Relaxed point defects in Sr4Bi3 (I-43d)

Each is one defect in a periodic cell, named by the atoms that it adds and removes. Nearby atoms may have rearranged, and its site needn't be the most stable one. Unless it was free, the lattice is the bulk crystal's, which may come from another functional.

One Sr vacancy (Bi24Sr31), relaxed in r2SCAN+rVV10:
55
Lattice="10.1037 10.1037 0 0 -10.1037 10.1037 10.1037 0 -10.1037" pbc="T T T"
Sr 16.959 8.279 -8.315
Bi 16.475 5.052 -7.575
Sr 13.364 3.26 -6.844
Bi 10.087 2.663 -6.169
Sr 10.844 -0.577 -6.1
Sr 19.488 5.83 -5.734
Bi 7.629 -1.253 -5.078
Bi 12.632 6.372 -5.052
Sr 15.896 5.793 -4.311
Sr 14.473 9.385 -4.274
Sr 14.378 -0.758 -4.237
Bi 15.155 2.528 -3.732
Sr 8.301 1.756 -3.249
Sr 18.383 1.788 -3.248
Sr 11.896 3.278 -3.231
Bi 11.329 -0.005 -2.595
Bi 8.858 5.022 -2.56
Bi 8.85 -5.078 -2.474
Sr 11.86 -3.249 -1.803
Sr 8.298 -1.805 -1.805
Sr 11.892 6.855 -1.825
Bi 5.026 -2.474 -1.253
Bi 15.125 -2.56 -1.245
Sr 5.867 4.274 -0.758
Sr 14.418 0.738 -0.727
Sr 15.933 4.369 -0.719
Sr 4.004 0.74 -0.577
Bi 12.767 -6.169 -0.017
Bi 17.831 1.057 0.048
Bi 7.509 1.225 -0.005
Bi 12.636 3.809 0.016
Sr 9.526 -6.1 0.74
Sr 10.813 0.709 0.709
Sr 9.377 4.315 0.738
Bi 10.152 7.727 1.057
Bi 10.099 -2.595 1.225
Sr 3.286 -3.238 1.769
Sr 13.382 -3.231 1.793
Sr 6.854 -1.803 1.756
Bi 6.341 -5.086 2.525
Bi 13.913 0.016 2.533
Bi 3.935 -0.017 2.663
Sr 6.866 -8.335 3.286
Sr 6.873 1.793 3.278
Sr 13.374 3.271 3.271
Bi 10.12 2.533 3.809
Sr 9.346 -4.237 4.274
Sr 10.842 -0.727 4.315
Bi 2.525 -3.763 5.017
Bi 7.544 -1.245 5.022
Sr 5.778 -4.326 5.778
Bi 5.017 -7.579 6.341
Sr 1.769 -6.818 6.866
Bi 11.161 0.048 7.727
Sr 8.264 -1.84 8.264

One Bi vacancy (Bi23Sr32), relaxed in r2SCAN+rVV10:
55
Lattice="10.1037 10.1037 0 0 -10.1037 10.1037 10.1037 0 -10.1037" pbc="T T T"
Sr 10.656 0.787 -9.482
Sr 16.999 8.33 -8.331
Bi 16.472 5.099 -7.568
Sr 13.409 3.456 -6.797
Bi 10.231 2.438 -6.354
Sr 19.48 5.776 -5.773
Sr 10.656 -0.787 -5.673
Bi 7.484 -1.28 -5.029
Bi 12.63 6.34 -5.046
Sr 15.89 5.801 -4.299
Sr 14.359 9.36 -4.349
Sr 14.377 -0.781 -4.122
Bi 15.122 2.477 -3.915
Sr 11.887 3.233 -3.265
Sr 8.277 1.787 -3.185
Sr 18.409 1.805 -3.25
Bi 8.841 -5.052 -2.526
Bi 11.313 -0.01 -2.479
Bi 8.841 5.052 -2.526
Sr 11.895 -3.279 -1.777
Sr 8.305 -1.805 -1.802
Sr 11.887 6.871 -1.787
Bi 15.155 -2.531 -1.238
Bi 5.018 -2.477 -1.136
Sr 4.273 0.781 -0.93
Sr 15.89 4.303 -0.753
Sr 14.359 0.744 -0.703
Sr 5.794 4.313 -0.707
Bi 12.664 -6.441 0.049
Bi 17.587 1.28 -0.023
Bi 12.63 3.764 -0.005
Bi 7.451 1.224 0.088
Sr 9.377 -5.776 0.721
Sr 9.404 4.392 0.739
Sr 10.786 0.753 0.752
Bi 10.198 -2.549 1.246
Bi 10.231 7.666 1.302
Sr 3.305 -3.456 1.745
Sr 7.026 -1.905 1.739
Sr 13.426 -3.229 1.782
Bi 6.368 -5.099 2.516
Bi 13.893 0 2.526
Sr 6.895 -8.33 3.279
Sr 7.026 1.905 3.313
Sr 13.426 3.229 3.27
Bi 10.198 2.549 3.805
Sr 9.404 -4.392 4.313
Sr 10.786 -0.753 4.299
Bi 2.56 -3.662 5.003
Bi 7.451 -1.224 4.964
Sr 5.794 -4.313 5.759
Bi 5.052 -7.572 6.29
Sr 1.792 -6.824 6.829
Bi 11.313 0.01 7.531
Sr 8.277 -1.787 8.237
